Relaxed point defects in TaNbO4 (C2/m)

Each is one defect in a periodic cell, named by the atoms that it adds and removes. Nearby atoms may have rearranged, and its site needn't be the most stable one. Unless it was free, the lattice is the bulk crystal's, which may come from another functional.

One Ta vacancy (Nb12O48Ta11, charge +1), loosely relaxed in r2SCAN:
71
Lattice="4.0501 -5.8085 6.3352 4.0501 5.8085 6.3352 -9.1397 -5.8085 6.4357" pbc="T T T"
O -2.7 -1.896 2.118
O -0.181 0.232 2.182
O 0.056 -1.897 4.199
Nb -0.479 0.003 4.173
O 1.847 0.005 4.378
Ta 2.166 -1.908 4.556
Ta 2.172 1.921 4.568
Ta -4.415 -3.867 4.701
O -0.739 -3.861 6.273
O -0.666 -0.015 6.306
O 2.137 -2.016 6.364
O 2.181 2.044 6.375
O -4.435 -3.828 6.482
Ta -0.725 -3.861 8.054
Ta -0.711 0.001 8.084
Nb 1.984 -5.807 8.408
O 1.32 -3.904 8.417
O 4.043 -1.93 8.413
O 1.326 0.012 8.417
O 4.061 1.902 8.415
O -0.507 -5.81 8.532
O -2.57 -3.819 8.505
O -5.176 -1.872 8.501
O -0.402 -1.928 8.547
Nb 1.986 -1.932 8.47
O -2.56 0.1 8.503
Nb 1.999 1.94 8.465
Nb -4.67 -7.732 8.58
Nb -4.673 -3.94 8.586
O -0.386 1.937 8.566
O -4.717 -5.832 8.654
O -6.864 -7.885 8.777
O -6.867 -3.76 8.77
O -0.661 -7.734 10.513
O -0.668 -3.89 10.52
Nb 3.539 -1.916 10.5
O 5.938 -1.9 10.476
Nb 3.545 1.925 10.502
O 5.875 1.925 10.508
Nb -3.044 -7.742 10.64
O -2.471 -5.807 10.585
O 1.516 -5.717 10.557
Nb -3.032 -3.859 10.614
O 4.152 -3.872 10.646
O -2.358 -1.964 10.582
O 1.475 -1.924 10.566
O -0.697 0.006 10.618
O 4.217 0.007 10.621
O 1.477 1.931 10.579
O -2.434 -9.663 10.711
O -5.07 -7.738 10.723
O -5.06 -3.877 10.712
Ta -0.351 -5.81 10.946
Nb -3.004 -0.008 10.923
Ta 6.275 0.016 10.902
Ta -0.36 -1.947 11.037
O 3.31 -1.932 12.62
O -3.104 -0.375 12.634
O -3.174 -7.767 12.708
O -0.345 -5.864 12.736
O -3.161 -3.844 12.684
O 6.283 -0.055 12.693
O -0.362 -1.993 12.817
Ta 3.327 -1.95 14.4
Ta -3.223 -7.801 14.511
Ta -3.195 -3.839 14.485
Nb -0.532 -5.853 14.82
O -1.107 -3.957 14.788
O 1.487 -2.025 14.868
O -2.893 -5.813 15.013
O -0.964 -5.549 16.947

One Ta vacancy (Nb12O48Ta11, charge +3), loosely relaxed in r2SCAN:
71
Lattice="4.0501 -5.8085 6.3352 4.0501 5.8085 6.3352 -9.1397 -5.8085 6.4357" pbc="T T T"
O -2.716 -1.901 2.115
O -0.173 0.032 2.187
O 0.055 -1.93 4.231
Nb -0.484 -0.002 4.211
O 1.824 0.001 4.396
Ta 2.166 -1.911 4.561
Ta 2.164 1.913 4.563
Ta -4.402 -3.858 4.694
O -0.742 -3.874 6.268
O -0.712 -0.002 6.335
O 2.141 -2.036 6.367
O 2.147 2.044 6.369
O -7.024 -5.805 6.526
O -4.418 -3.826 6.474
Ta -0.737 -3.844 8.045
Ta -0.735 0 8.111
Nb 2.01 -5.807 8.386
O 1.327 -3.905 8.444
O 4.05 -1.899 8.41
O 1.275 0.001 8.395
O 4.05 1.888 8.41
O -2.576 -3.775 8.537
Nb 1.991 -1.931 8.455
O -5.121 -1.849 8.451
Nb 1.992 1.932 8.454
Nb -4.678 -7.699 8.576
O -4.7 -5.807 8.637
O -0.521 -5.808 8.552
Nb -4.679 -3.914 8.575
O -0.437 -1.924 8.57
O -2.678 -0.001 8.554
O -0.435 1.927 8.57
O -6.857 -7.875 8.763
O -6.857 -3.742 8.762
O -0.674 -7.741 10.506
O -0.679 -3.871 10.504
Nb 3.543 -1.905 10.496
O 5.948 -1.901 10.477
Nb 3.544 1.902 10.497
O 5.946 1.902 10.479
Nb -3.052 -7.745 10.635
O -2.485 -5.806 10.589
O 1.549 -5.788 10.623
Nb -3.053 -3.868 10.632
O 4.114 -3.876 10.583
O 1.476 -1.896 10.564
O -0.779 0.002 10.608
O 4.279 -0.001 10.624
O 1.478 1.903 10.565
O -2.451 -9.692 10.74
O -5.069 -7.725 10.712
O -5.07 -3.884 10.709
O -2.453 -1.923 10.745
Ta -0.332 -5.805 10.803
Ta 6.323 0 10.883
Ta -0.352 -1.946 11.03
Nb -2.997 0.002 11.145
O 3.309 -1.936 12.605
O -3.171 -7.773 12.695
O -0.416 -5.806 12.661
O -3.171 -3.847 12.695
O 6.348 -0.002 12.673
O -0.365 -1.977 12.811
Ta 3.314 -1.963 14.382
Ta -3.217 -7.795 14.501
Ta -3.217 -3.823 14.501
Nb -0.522 -5.807 14.581
O -1.071 -3.956 14.787
O 1.476 -2.035 14.873
O -2.798 -5.808 14.966
O -0.832 -5.806 16.868

One Ta vacancy (Nb12O48Ta11, charge -1), loosely relaxed in r2SCAN:
71
Lattice="4.0501 -5.8085 6.3352 4.0501 5.8085 6.3352 -9.1397 -5.8085 6.4357" pbc="T T T"
O -0.089 -0.095 2.136
Nb -0.445 -0.021 4.086
O 0.129 -1.987 4.317
O 1.902 -0.008 4.364
Ta 2.162 -1.919 4.577
Ta 2.154 1.905 4.575
Ta -4.42 -3.845 4.702
O -7.189 -5.387 6.266
O -0.763 -3.908 6.275
O -0.635 -0.012 6.282
O 2.218 -5.798 6.372
O 2.189 -2.022 6.384
O 2.168 2.011 6.384
O -4.427 -3.808 6.488
Ta -0.714 -3.872 8.057
Ta -0.698 -0.003 8.056
O 1.295 -3.888 8.417
O 4.067 -1.936 8.41
O -5.149 -1.848 8.447
O 1.326 -0.009 8.429
O 4.047 1.92 8.409
O 1.291 3.889 8.426
Nb 2.032 -5.81 8.475
O -2.565 -3.776 8.524
Nb 1.997 -1.947 8.487
O -2.552 -0.086 8.488
O -0.406 1.927 8.537
Nb 1.988 1.942 8.485
Nb -4.673 -7.681 8.594
O -4.708 -5.788 8.646
O -0.512 -5.805 8.555
Nb -4.671 -3.892 8.596
O -0.405 -1.931 8.567
O -6.864 -7.867 8.769
O -6.849 -3.735 8.783
O -0.687 -7.726 10.53
O -0.712 -3.86 10.512
Nb 3.533 -1.941 10.486
O 5.887 -1.929 10.505
Nb 3.529 1.906 10.491
O 5.945 1.891 10.481
Nb -3.035 -7.753 10.6
O -2.49 -5.814 10.57
O 1.502 -5.804 10.6
Nb -3.041 -3.878 10.625
O 4.177 -3.873 10.618
O 1.457 -1.941 10.587
O -0.708 0.003 10.617
O 4.202 -0.015 10.595
O 1.463 1.937 10.572
O -5.06 -7.752 10.708
O -5.061 -3.86 10.718
O -2.46 -1.937 10.703
Nb -3.012 0.024 10.908
Ta 6.255 -0.024 10.93
Ta -0.327 -5.79 10.972
Ta -0.379 -1.938 11.03
O 3.303 -1.925 12.606
O -3.159 -7.782 12.682
O -3.17 -3.857 12.707
O -0.358 -5.739 12.767
O -0.402 -1.972 12.819
Ta 3.338 -1.937 14.388
Ta -3.194 -7.786 14.492
Ta -3.222 -3.829 14.517
O -1.128 -3.933 14.828
O 1.482 -1.997 14.83
Nb -0.529 -5.761 14.851
O -2.896 -5.811 14.998
O 1.693 -3.839 16.881
O -0.987 -6.049 16.954

One Ta vacancy (Nb12O48Ta11, charge -3), loosely relaxed in r2SCAN:
71
Lattice="4.0501 -5.8085 6.3352 4.0501 5.8085 6.3352 -9.1397 -5.8085 6.4357" pbc="T T T"
O -0.086 -0.008 2.144
Nb -0.445 0 4.102
O 0.128 -1.971 4.294
O 1.913 0.002 4.359
Ta 2.155 -1.913 4.559
Ta 2.154 1.917 4.56
Ta -4.433 -3.868 4.696
O -0.757 -3.897 6.278
O -0.589 -0.002 6.279
O 2.171 -5.806 6.412
O 2.174 -2.009 6.375
O 2.172 2.017 6.375
O -4.44 -3.836 6.484
Ta -0.711 -3.877 8.064
Ta -0.673 0 8.056
O 1.293 -3.883 8.431
O 4.057 -1.939 8.401
O -2.518 -0.001 8.411
O 1.36 0.002 8.417
O 4.055 1.932 8.402
O 1.292 3.887 8.433
Nb 2.04 -5.807 8.518
O -2.566 -3.823 8.501
O -5.192 -1.879 8.496
O -0.387 -1.934 8.538
Nb 1.996 -1.949 8.484
O -0.386 1.936 8.537
Nb 1.995 1.953 8.485
Nb -4.676 -7.706 8.597
O -0.504 -5.807 8.55
Nb -4.676 -3.908 8.598
O -4.738 -5.806 8.672
O -6.883 -7.868 8.782
O -6.88 -3.746 8.781
O -0.684 -7.734 10.528
O -0.685 -3.878 10.527
Nb 3.524 -1.925 10.483
O 5.886 -1.912 10.501
O -0.657 0.003 10.547
Nb 3.524 1.926 10.484
O 5.887 1.914 10.501
O -2.356 -9.623 10.572
Nb -3.039 -7.748 10.609
O -2.493 -5.807 10.588
O 1.488 -5.805 10.645
Nb -3.039 -3.866 10.611
O 4.178 -3.838 10.627
O -2.362 -1.989 10.57
O 1.463 -1.929 10.579
O 4.165 0 10.585
O 1.463 1.939 10.579
O -5.063 -7.76 10.717
O -5.064 -3.848 10.717
Nb -2.955 0.004 10.788
Ta -0.341 -5.805 11.005
Ta -0.385 -1.934 11.029
Ta 6.236 0.002 10.968
O 3.296 -1.916 12.614
O -3.121 0.003 12.555
O -3.162 -7.774 12.702
O -3.163 -3.842 12.703
O -0.367 -5.802 12.792
O -0.393 -1.964 12.817
Ta 3.34 -1.931 14.399
Ta -3.198 -7.778 14.512
Ta -3.2 -3.837 14.513
O -1.146 -3.925 14.831
O 1.483 -1.986 14.834
Nb -0.511 -5.805 14.919
O -2.925 -5.808 15.009
O -1.062 -5.804 17.01

One Nb vacancy (Nb11O48Ta12, charge -1), loosely relaxed in r2SCAN:
71
Lattice="4.0501 -5.8085 6.3352 4.0501 5.8085 6.3352 -9.1397 -5.8085 6.4357" pbc="T T T"
O -2.619 -1.863 2.096
O -0.064 -0.004 2.165
O 2.028 -0.001 4.065
O 0.177 -2.014 4.234
O -2.557 -3.859 4.264
Ta 2.07 -1.884 4.628
Ta 2.071 1.882 4.626
Ta -4.422 -3.869 4.695
O -0.69 -3.877 6.304
O -0.698 -0.007 6.294
O 2.153 -1.905 6.416
O 2.151 1.904 6.416
O 2.081 -5.807 6.476
O -4.383 -3.833 6.477
Ta -0.653 -0.003 8.015
Ta -0.673 -3.879 8.088
Ta -7.303 -5.811 8.201
O -5.264 -5.808 8.45
O 1.43 -3.946 8.428
O 4.058 -1.906 8.429
O 1.361 0 8.436
O 4.059 1.897 8.427
O -2.516 -7.738 8.499
O -0.37 -5.809 8.521
O -2.518 -3.886 8.5
O -5.232 -1.922 8.477
Nb 1.993 -1.941 8.52
Nb 1.994 1.941 8.522
O -6.98 -7.752 8.579
Nb -4.605 -7.747 8.585
Nb 2.106 -5.809 8.578
O -6.98 -3.868 8.579
Nb -4.607 -3.87 8.586
O -0.348 -1.956 8.584
O -2.502 -0.005 8.558
O -0.347 1.953 8.582
O 1.484 -5.806 10.434
O -0.627 -7.736 10.526
O -0.628 -3.882 10.525
Nb 3.56 -1.966 10.531
O 5.964 -1.914 10.47
O 5.963 1.913 10.469
Nb 3.557 1.964 10.529
O -5.138 -7.777 10.629
Nb -3.072 -7.733 10.58
Nb -3.073 -3.887 10.582
O -5.137 -3.834 10.63
O 4.228 -3.797 10.571
O 1.495 -1.945 10.598
Nb -3.044 -0.001 10.615
O -0.657 0 10.63
O 4.212 0 10.63
O -2.392 -9.662 10.691
O -2.353 -5.811 10.683
O -2.392 -1.957 10.691
Ta -0.313 -5.808 11.027
Ta -0.371 -1.94 11.029
Ta 6.217 -0.001 11.001
O 3.361 -1.936 12.64
O -3.247 -7.724 12.694
O -3.248 -3.901 12.694
O -3.273 -0.003 12.741
O -0.243 -5.807 12.816
O -0.334 -1.972 12.811
Ta 3.38 -1.932 14.423
Ta -3.218 -7.735 14.479
Ta -3.217 -3.887 14.478
O -1.182 -3.886 14.812
Nb -0.507 -5.808 14.943
O -2.886 -5.81 14.959
O -1.061 -5.805 17.045

One Nb vacancy (Nb11O48Ta12, charge -2, atomic moments summing to 0.9 μB), loosely relaxed in r2SCAN:
71
Lattice="4.0501 -5.8085 6.3352 4.0501 5.8085 6.3352 -9.1397 -5.8085 6.4357" pbc="T T T"
O -0.013 -0.002 2.125
O 2.048 -0.001 4.06
O 0.192 -1.997 4.239
O -2.564 -3.846 4.273
Ta 2.066 -1.881 4.635
Ta 2.065 1.879 4.635
Ta -4.427 -3.863 4.7
O -0.713 -3.869 6.296
O -0.688 -0.006 6.307
O 2.147 -1.892 6.425
O 2.146 1.891 6.425
O 2.079 -5.807 6.459
O -4.388 -3.828 6.485
Ta -0.64 -0.003 8.028
Ta -0.661 -3.882 8.078
Ta -7.277 -5.81 8.195
O 1.388 -3.929 8.386
O 4.062 -1.929 8.422
O 4.061 1.921 8.422
O 1.389 3.93 8.389
O -5.233 -5.808 8.454
O -0.396 -5.81 8.518
O -2.514 -3.875 8.499
Nb 1.988 -1.953 8.54
O -5.227 -1.919 8.483
O 1.372 -0.001 8.461
Nb 1.986 1.953 8.539
Nb -4.597 -7.752 8.599
O -6.947 -7.748 8.578
Nb 2.149 -5.807 8.58
O -6.947 -3.871 8.578
Nb -4.596 -3.865 8.601
O -0.36 -1.952 8.599
O -2.496 -0.004 8.557
O -0.36 1.949 8.597
O 1.461 -5.805 10.436
O -0.652 -7.742 10.533
O -0.654 -3.878 10.533
Nb 3.552 -1.973 10.524
O 5.963 -1.92 10.463
O 5.964 1.919 10.462
Nb 3.552 1.97 10.525
O -5.137 -7.781 10.642
Nb -3.076 -7.734 10.575
Nb -3.077 -3.886 10.575
O -5.138 -3.83 10.643
O 4.242 -3.814 10.575
O 1.486 -1.958 10.609
Nb -3.047 -0.002 10.61
O -0.661 -0.001 10.641
O 4.205 -0.001 10.608
O -2.398 -9.667 10.693
O -2.364 -5.81 10.676
O -2.399 -1.953 10.693
Ta -0.313 -5.809 11.023
Ta -0.377 -1.946 11.035
Ta 6.206 0 10.996
O 3.339 -1.947 12.631
O -3.241 -7.724 12.692
O -3.242 -3.9 12.692
O -3.243 -0.003 12.733
O -0.245 -5.807 12.817
O -0.339 -1.976 12.82
Ta 3.39 -1.93 14.413
Ta -3.221 -7.737 14.48
Ta -3.222 -3.884 14.48
O -1.177 -3.889 14.818
O 1.537 -1.942 14.834
Nb -0.504 -5.808 14.94
O -2.892 -5.81 14.953
O -1.065 -5.805 17.041

One interstitial Ta atom (Nb12O48Ta13, charge +1), loosely relaxed in r2SCAN:
73
Lattice="4.0501 -5.8085 6.3352 4.0501 5.8085 6.3352 -9.1397 -5.8085 6.4357" pbc="T T T"
O -0.052 -0.227 2.073
Nb -0.524 -0.054 4.212
O 1.836 0.01 4.173
O -2.585 -3.872 4.275
O 0.122 -1.942 4.331
Ta 2.174 -1.927 4.637
Ta -4.436 -3.874 4.709
Ta 2.274 1.935 4.651
O -0.71 -3.878 6.305
O -0.722 0.058 6.289
O 2.145 -5.849 6.429
O 2.148 -1.895 6.428
O 2.215 1.937 6.435
O -4.42 -3.874 6.492
Ta -7.275 -5.759 8.083
Ta -0.667 -3.875 8.081
Ta -0.731 0.024 8.076
O 1.522 -3.872 8.23
O 4 -1.719 8.409
O 1.301 0.071 8.395
O 1.301 3.798 8.4
Nb 1.906 -5.901 8.55
O -5.249 -5.795 8.517
O -2.5 -3.878 8.47
Ta 3.653 -3.876 8.498
O -5.248 -1.954 8.516
Nb 1.909 -1.845 8.549
O -2.58 -0.018 8.465
Nb 2.026 1.934 8.53
O 4.061 1.93 8.47
Nb -4.642 -7.735 8.605
O -0.361 -5.82 8.558
Nb -4.57 -3.875 8.612
O -0.361 -1.93 8.557
O -0.443 1.933 8.582
O -7.001 -7.741 8.651
O -6.81 -3.875 8.79
O -0.68 -7.745 10.536
O -0.617 -3.874 10.505
O 4.246 -3.876 10.5
Nb 3.528 -1.889 10.548
O 5.888 -1.949 10.509
O -0.68 -0.004 10.534
Nb 3.535 1.933 10.535
O 5.905 1.934 10.526
O -2.398 -9.684 10.634
Nb -3.047 -7.749 10.555
O -2.373 -5.816 10.613
O 1.468 -5.815 10.634
Nb -2.987 -3.875 10.583
O -2.373 -1.935 10.614
O 1.469 -1.926 10.633
Nb -3.047 -0.002 10.556
O -5.107 -7.733 10.704
O -5.029 -3.872 10.725
O 4.172 -0.002 10.667
Ta -0.4 -5.819 11.049
Ta -0.4 -1.928 11.049
Ta 6.223 -0.011 10.973
O -3.138 -7.711 12.643
O 3.329 -2.006 12.624
O -3.139 -0.041 12.643
O -3.196 -3.877 12.691
O -0.414 -5.794 12.825
O -0.413 -1.948 12.825
Ta -3.223 -7.8 14.418
Ta 3.32 -1.967 14.411
Ta -3.211 -3.875 14.477
O 1.47 -1.93 14.799
Nb -0.592 -5.822 14.94
O -1.217 -3.874 14.876
O -2.951 -5.816 14.987
O -1.057 -5.817 17.04

One interstitial Ta atom (Nb12O48Ta13, charge +3), loosely relaxed in r2SCAN:
73
Lattice="4.0501 -5.8085 6.3352 4.0501 5.8085 6.3352 -9.1397 -5.8085 6.4357" pbc="T T T"
O -0.051 -0.24 2.07
O 1.836 0.024 4.134
O 1.873 -3.867 4.235
Nb -0.515 -0.042 4.232
O 0.135 -1.929 4.331
Ta -4.422 -3.878 4.671
Ta 2.177 -1.927 4.672
Ta 2.245 1.943 4.681
O -0.686 -3.885 6.309
O -0.71 0.061 6.296
O 2.266 1.934 6.447
O 2.176 -5.818 6.462
O -4.361 -3.878 6.451
O 2.181 -1.885 6.457
Ta -7.241 -5.9 8.113
Ta -0.651 -3.878 8.082
Ta -0.718 0.017 8.082
O 1.534 -3.869 8.248
O 4.036 -1.776 8.436
O 1.33 0.052 8.375
O 1.338 3.801 8.386
O -5.286 -5.764 8.495
O -7.314 -3.869 8.47
Nb -4.512 -3.887 8.529
O -2.489 -3.883 8.469
Ta 3.696 -3.914 8.522
O -5.275 -2.005 8.503
O -2.565 -0.014 8.479
Nb 2.041 1.925 8.541
O 4.087 1.932 8.494
Nb -4.612 -7.741 8.604
Nb 1.902 -5.885 8.572
O -0.345 -5.819 8.572
O -0.341 -1.938 8.564
Nb 1.919 -1.863 8.572
O -0.413 1.929 8.596
O -6.982 -7.774 8.663
O -0.677 -7.743 10.528
O -0.633 -3.875 10.529
O 4.229 -3.858 10.547
O 5.91 -1.947 10.484
O -0.681 -0.011 10.523
Nb -3.05 -7.743 10.571
O -2.38 -5.806 10.641
O 1.479 -5.799 10.646
O -5.103 -3.884 10.587
Nb -3.026 -3.88 10.561
O -2.387 -1.947 10.635
O 1.476 -1.93 10.638
Nb 3.533 -1.888 10.574
Nb -3.051 -0.012 10.568
O 1.491 1.932 10.599
Nb 3.557 1.933 10.551
O -2.414 -9.687 10.678
O -5.114 -7.724 10.686
O 4.199 -0.01 10.668
Ta 6.232 0.008 11.013
Ta -0.399 -5.82 11.057
Ta -0.4 -1.931 11.056
O 3.336 -1.991 12.636
O -3.228 -7.649 12.679
O -3.26 -3.871 12.661
O -3.241 -0.087 12.674
O -0.418 -5.831 12.833
O -0.408 -1.916 12.831
Ta -3.208 -3.862 14.44
Ta 3.337 -1.966 14.423
Ta -3.16 -7.638 14.451
O 1.49 -1.937 14.822
Nb -0.567 -5.809 14.937
O -1.194 -3.868 14.851
O -2.927 -5.773 15.001
O -1.06 -5.816 17.019

One interstitial Ta atom (Nb12O48Ta13, charge -1), loosely relaxed in r2SCAN:
73
Lattice="4.0501 -5.8085 6.3352 4.0501 5.8085 6.3352 -9.1397 -5.8085 6.4357" pbc="T T T"
O -0.02 0.005 2.066
O 0.139 -1.948 4.217
Nb -0.51 -0.009 4.155
O 1.853 -0.013 4.151
O -2.573 -3.849 4.255
Ta 2.158 -1.947 4.642
Ta 2.176 1.926 4.65
Ta -4.387 -3.704 4.762
O -0.687 -3.828 6.263
O -0.688 -0.065 6.266
O 2.113 -5.821 6.428
O 2.128 -1.946 6.424
O 2.112 1.93 6.43
O -4.307 -3.888 6.618
Ta -3.489 -1.943 7.1
Ta -0.674 -3.841 8.06
Ta -0.672 -0.056 8.062
Ta -7.28 -5.818 8.174
O -5.203 -1.942 8.324
O 1.344 -3.885 8.438
O 4.044 -1.952 8.385
O 1.346 -0.01 8.439
O 4.032 1.902 8.399
O 1.324 3.861 8.405
O -5.278 -5.863 8.514
O -0.413 -5.799 8.459
Nb 1.967 -5.82 8.518
O -2.545 -3.817 8.485
O -2.542 -0.084 8.49
O -0.41 1.902 8.471
Nb 1.969 1.924 8.522
O -7.008 -7.756 8.64
Nb -4.594 -7.754 8.591
Nb 1.984 -1.948 8.551
O -6.955 -3.878 8.679
Nb -4.603 -3.916 8.72
O -0.291 -1.947 8.674
O -0.721 -7.759 10.208
Nb 3.563 -1.949 10.502
O 5.934 -1.948 10.451
Nb 3.538 1.922 10.488
O 5.9 1.926 10.486
Nb -3.045 -7.755 10.559
O 1.477 -5.85 10.585
O -0.638 -3.919 10.643
O 4.196 -3.889 10.577
O 1.512 -1.945 10.626
O -0.64 0.025 10.644
O 4.194 -0.009 10.578
O -2.34 -9.666 10.709
O -5.123 -7.752 10.696
O -2.333 -5.845 10.711
Nb -2.984 -3.898 10.655
O -2.361 -1.947 10.688
Nb -2.989 0.002 10.656
O -5.094 -3.873 10.804
Ta 6.224 -0.011 10.983
Ta -0.333 -6.011 11.106
Ta -0.352 -1.95 11.056
O 3.348 -1.957 12.566
O -3.234 -7.758 12.699
O -3.195 -3.913 12.727
O -3.197 0.014 12.728
O -0.344 -1.946 12.842
O -0.246 -5.801 12.959
Ta 3.349 -1.948 14.363
Ta -3.243 -7.756 14.483
Ta -3.229 -3.887 14.508
O 1.483 -1.948 14.791
O -1.228 -3.837 14.852
O -2.905 -5.824 15.014
Nb -0.548 -5.781 15.06
O -1.046 -5.824 17.141

One interstitial Ta atom (Nb12O48Ta13, charge +2, atomic moments summing to 0.7 μB), loosely relaxed in r2SCAN:
73
Lattice="4.0501 -5.8085 6.3352 4.0501 5.8085 6.3352 -9.1397 -5.8085 6.4357" pbc="T T T"
O -0.047 -0.24 2.082
Nb -0.506 -0.057 4.231
O 1.841 0.006 4.167
O -2.566 -3.872 4.264
O 0.143 -1.95 4.339
Ta -4.428 -3.874 4.675
Ta 2.181 -1.935 4.667
Ta 2.24 1.936 4.665
O -0.692 -3.88 6.308
O -0.713 0.034 6.299
O 2.18 -1.908 6.449
O 2.253 1.937 6.44
O 2.175 -5.832 6.451
O -4.386 -3.873 6.457
Ta -7.257 -5.86 8.098
Ta -0.658 -3.876 8.082
Ta -0.716 0.014 8.081
O 1.518 -3.875 8.266
O 4.009 -1.717 8.426
O 1.326 0.064 8.366
O 1.325 3.804 8.37
O -5.278 -5.767 8.501
Nb -4.539 -3.875 8.549
O -2.502 -3.879 8.466
Ta 3.728 -3.881 8.506
O -5.274 -1.981 8.502
O -2.568 -0.018 8.469
Nb 2.029 1.933 8.533
O 4.078 1.931 8.486
O -6.986 -7.762 8.646
Nb -4.624 -7.737 8.599
Nb 1.916 -5.887 8.565
O -0.354 -5.814 8.573
O -0.354 -1.938 8.568
Nb 1.917 -1.864 8.561
O -0.42 1.932 8.588
O -7.19 -3.873 8.689
O -0.683 -7.743 10.525
O -0.632 -3.875 10.523
O 5.897 -1.944 10.504
O -0.682 -0.007 10.524
Nb 3.553 1.933 10.543
O 5.926 1.935 10.547
Nb -3.049 -7.744 10.556
O -2.383 -5.806 10.631
O 1.479 -5.814 10.64
O -5.086 -3.873 10.622
Nb -3.025 -3.876 10.561
O 4.215 -3.874 10.577
O -2.382 -1.946 10.629
O 1.481 -1.926 10.637
Nb 3.547 -1.885 10.574
Nb -3.047 -0.007 10.555
O -2.407 -9.684 10.655
O -5.109 -7.728 10.684
O 4.195 0.009 10.674
Ta -0.395 -5.817 11.048
Ta -0.393 -1.931 11.048
Ta 6.232 -0.001 11.004
O 3.334 -1.978 12.639
O -3.194 -7.691 12.66
O -3.243 -3.874 12.666
O -3.193 -0.061 12.657
O -0.414 -5.82 12.825
O -0.413 -1.924 12.825
Ta -3.2 -7.694 14.435
Ta -3.208 -3.873 14.449
Ta 3.333 -1.958 14.419
O 1.481 -1.931 14.806
Nb -0.573 -5.817 14.935
O -1.2 -3.873 14.852
O -2.935 -5.793 14.981
O -1.057 -5.822 17.02

One interstitial Nb atom (Nb13O48Ta12, charge +1), loosely relaxed in r2SCAN:
73
Lattice="4.0501 -5.8085 6.3352 4.0501 5.8085 6.3352 -9.1397 -5.8085 6.4357" pbc="T T T"
O -0.039 -0.28 2.08
Nb -0.503 -0.054 4.214
O 1.837 -0.001 4.201
O -2.579 -3.872 4.274
O 0.141 -1.957 4.352
Ta -4.437 -3.874 4.687
Ta 2.183 -1.937 4.655
Ta 2.233 1.935 4.669
O -0.713 -3.878 6.306
O -0.711 0.008 6.295
O 2.184 -5.798 6.442
O 2.187 -1.947 6.442
O -4.417 -3.873 6.469
O 2.249 1.939 6.452
Ta -7.275 -5.816 8.069
Ta -0.667 -3.875 8.083
Ta -0.713 0.01 8.076
O 1.437 -3.873 8.313
O 4.014 -1.666 8.416
O 1.326 0.053 8.365
O 1.326 3.815 8.369
O -5.275 -5.775 8.508
O -2.521 -3.878 8.476
Nb 3.786 -3.876 8.505
O -5.273 -1.974 8.509
O -2.571 -0.019 8.453
Nb 2.021 1.934 8.537
O 4.07 1.93 8.48
O -6.985 -7.755 8.641
Nb -4.634 -7.731 8.589
Nb 1.935 -5.878 8.558
O -0.363 -5.814 8.576
Nb -4.571 -3.875 8.582
O -0.363 -1.936 8.574
Nb 1.937 -1.87 8.557
O -0.415 1.934 8.572
O -7.085 -3.874 8.802
Nb -3.044 -7.742 10.538
O -0.681 -7.745 10.517
O -0.639 -3.874 10.525
Nb 3.549 -1.89 10.55
O 5.89 -1.939 10.535
Nb -3.044 -0.009 10.538
O -0.681 -0.005 10.516
Nb 3.543 1.933 10.537
O 5.924 1.934 10.513
O -2.38 -5.807 10.619
O 1.482 -5.817 10.633
Nb -3.025 -3.875 10.574
O -2.38 -1.944 10.619
O 1.482 -1.925 10.632
O -5.104 -7.732 10.683
O -5.076 -3.873 10.669
O 4.198 -3.876 10.659
O 4.191 0.013 10.688
Ta -0.391 -5.816 11.034
Ta -0.391 -1.931 11.034
Ta 6.233 -0.002 10.991
O -3.15 -7.692 12.628
O 3.339 -1.955 12.63
O -3.152 -0.059 12.628
O -3.231 -3.875 12.68
O -0.412 -5.816 12.812
O -0.41 -1.927 12.811
Ta -3.222 -7.741 14.405
Ta 3.337 -1.953 14.411
Ta -3.21 -3.874 14.466
O -1.199 -3.873 14.849
O 1.48 -1.929 14.788
Nb -0.584 -5.825 14.925
O -2.934 -5.802 14.977
O -1.054 -5.82 17.019
O 1.646 -3.876 16.964

One interstitial Nb atom (Nb13O48Ta12, charge +3), loosely relaxed in r2SCAN:
73
Lattice="4.0501 -5.8085 6.3352 4.0501 5.8085 6.3352 -9.1397 -5.8085 6.4357" pbc="T T T"
O -0.061 -0.304 2.076
O 1.829 0.02 4.14
O 1.868 -3.866 4.224
Nb -0.51 -0.034 4.217
O 0.12 -1.935 4.336
Ta -4.424 -3.879 4.677
Ta 2.176 -1.926 4.666
Ta 2.239 1.945 4.672
O -0.705 -3.886 6.302
O -0.712 0.05 6.286
O 2.252 1.941 6.443
O 2.183 -5.813 6.46
O -4.371 -3.879 6.455
O 2.18 -1.895 6.451
Ta -7.252 -5.88 8.118
Ta -0.663 -3.876 8.076
Ta -0.725 0.014 8.071
O 1.488 -3.865 8.256
O 4.036 -1.75 8.437
O 1.322 0.04 8.356
O 1.347 3.805 8.405
O -5.282 -5.78 8.496
O -7.226 -3.861 8.538
Nb -4.531 -3.893 8.539
O -2.502 -3.888 8.475
Nb 3.729 -3.941 8.461
O -5.261 -1.996 8.509
O -2.567 -0.011 8.479
Nb 2.031 1.918 8.536
O 4.081 1.928 8.49
Nb -4.606 -7.74 8.605
Nb 1.906 -5.879 8.562
O -0.345 -5.819 8.57
O -0.348 -1.936 8.56
Nb 1.925 -1.861 8.565
O -0.406 1.928 8.587
O -6.985 -7.768 8.66
O -0.668 -7.743 10.533
O -0.643 -3.874 10.531
O 5.912 -1.939 10.484
O -0.679 -0.012 10.522
Nb 3.554 1.929 10.547
Nb -3.048 -7.744 10.578
O 1.485 -5.774 10.633
O -5.099 -3.889 10.602
Nb -3.029 -3.882 10.562
O 4.222 -3.854 10.57
O -2.392 -1.944 10.639
O 1.481 -1.939 10.625
Nb 3.542 -1.894 10.562
Nb -3.051 -0.009 10.568
O 1.49 1.922 10.594
O -2.408 -9.688 10.672
O -5.113 -7.728 10.687
O -2.379 -5.807 10.653
O 4.2 -0.009 10.688
Ta 6.236 0.012 11.011
Ta -0.395 -5.818 11.054
Ta -0.399 -1.933 11.052
O 3.347 -1.982 12.632
O -3.223 -7.674 12.694
O -3.255 -3.867 12.665
O -3.245 -0.053 12.677
O -0.408 -5.828 12.83
O -0.398 -1.919 12.827
Ta -3.209 -3.854 14.444
Ta 3.341 -1.964 14.42
Ta -3.155 -7.64 14.467
O -1.195 -3.863 14.847
O 1.497 -1.933 14.828
Nb -0.568 -5.805 14.934
O -2.92 -5.768 15.003
O -1.056 -5.809 17.018
